Relaxed structures from a DFT study of the aqueous cleavage of the Si-O bond of Si(OH)3-OGa(OH)2(H2O) (a cluster model of a silicate of Ga) by water; 3 further explicit waters

They can include metastable forms and fragments. Learned potentials proposed many of the starting structures.

The reactants' complex (1 Ga, 15 H, 11 O and 1 Si atoms, singlet), relaxed in B3LYP-D4 in a continuum of water:
28
pbc="F F F"
O 1.405 -0.095 -2.614
Ga 0.905 0.583 -0.978
O 1.57 2.203 -0.403
O -1.037 0.786 -1.051
O 1.269 -0.697 0.274
Si 0.643 -1.267 1.646
O 0.782 -0.196 2.881
O 1.415 -2.642 2.131
O -0.928 -1.7 1.466
O -1.838 -1.724 -1.123
O 0.551 2.403 2.061
O -1.946 1.962 1.088
O 0.048 -2.425 -2.892
H 1.267 0.53 -3.342
H 1.37 2.932 -1.01
H -1.479 -0.113 -1.112
H -1.43 1.259 -0.242
H 0.706 0.763 2.651
H 2.335 -2.559 2.42
H -1.282 -1.783 0.549
H -2.718 -2.029 -1.389
H -1.189 -2.088 -1.789
H 0.87 3.149 2.59
H 1.006 2.456 1.174
H -2.42 2.788 0.906
H -1.106 2.231 1.54
H 0.639 -3.13 -2.585
H 0.591 -1.593 -2.847

The products' complex (1 Ga, 15 H, 11 O and 1 Si atoms, singlet), relaxed in B3LYP-D4 in a continuum of water:
28
pbc="F F F"
O -1.969 0.505 -2.48
Ga -0.576 -0.38 -1.658
O -1.073 -1.438 -0.221
O 0.345 1.14 -0.857
O 0.694 -1.277 -2.648
Si 1.27 -0.312 2.253
O 2.265 -0.6 3.52
O 0.449 1.018 2.717
O 0.345 -1.628 1.993
O 2.073 0.069 0.863
O 2.686 -1.822 -0.882
O -1.205 2.309 0.881
O -3.418 1.492 -0.39
H -2.479 -0.07 -3.07
H -1.416 -2.299 -0.503
H -0.248 1.697 -0.256
H 1.095 0.84 -0.268
H 2.779 -1.42 3.531
H -0.182 1.448 2.095
H -0.2 -1.612 1.149
H 0.959 -0.791 -3.445
H 2.022 -1.642 -1.6
H 2.375 -0.676 0.259
H 3.554 -1.714 -1.299
H -1.219 3.276 0.948
H -2.092 2.038 0.512
H -2.972 1.102 -1.187
H -3.862 0.747 0.042

An intermediate (1 Ga, 15 H, 11 O and 1 Si atoms, singlet), relaxed in B3LYP-D4 in a continuum of water:
28
pbc="F F F"
O 0.381 1.429 -2.138
Ga -0.453 -0.17 -1.755
O -2.29 -0.073 -1.968
O 0.427 -1.608 -2.501
O -0.314 -0.26 0.177
Si -1.314 0.452 1.459
O -2.698 0.579 0.59
O -1.16 -0.815 2.517
O -0.419 1.8 1.731
O 1.732 2.168 0.104
O -2.433 1.224 3.029
O 2.241 -0.558 0.724
O 2.92 -1.862 -1.52
H 0.849 1.419 -2.986
H -2.676 -0.927 -2.215
H -0.087 -2.427 -2.436
H 0.645 -0.421 0.444
H -2.662 0.309 -0.368
H -0.761 -1.611 2.136
H 0.35 1.963 1.124
H 1.305 1.958 -0.766
H 2.15 1.322 0.361
H -2.716 2.142 2.881
H -3.246 0.728 3.221
H 2.587 -1.101 -0.037
H 2.501 -1.02 1.536
H 2.008 -1.838 -1.919
H 3.134 -2.802 -1.424

An intermediate (1 Ga, 15 H, 11 O and 1 Si atoms, singlet), relaxed in B3LYP-D4 in a continuum of water:
28
pbc="F F F"
O -0.097 -3.404 0.05
Ga -0.574 -1.668 -0.246
O -1.681 -1.497 -1.722
O -1.852 -1.001 1.077
O 0.786 -0.379 -0.401
Si 1.75 0.154 1.111
O 3.174 0.004 0.24
O 1.044 -1.231 1.769
O 2.554 0.658 2.553
O 0.867 1.593 1.04
O -1.843 1.505 0.703
O -2.187 1.105 -2.004
O 0.494 1.402 -2.368
H 0.563 -3.437 0.758
H -1.286 -1.869 -2.525
H -1.578 -1.192 1.991
H -1.923 0.034 0.997
H 3.059 -0.365 -0.647
H 1.189 -1.355 2.717
H 3.332 0.132 2.784
H 0.689 0.289 -1.138
H 1.135 2.229 1.721
H -0.865 1.634 0.786
H -2.025 1.514 -0.267
H -2.097 0.109 -1.976
H -2.941 1.305 -2.578
H -0.492 1.459 -2.351
H 0.804 2.272 -2.071
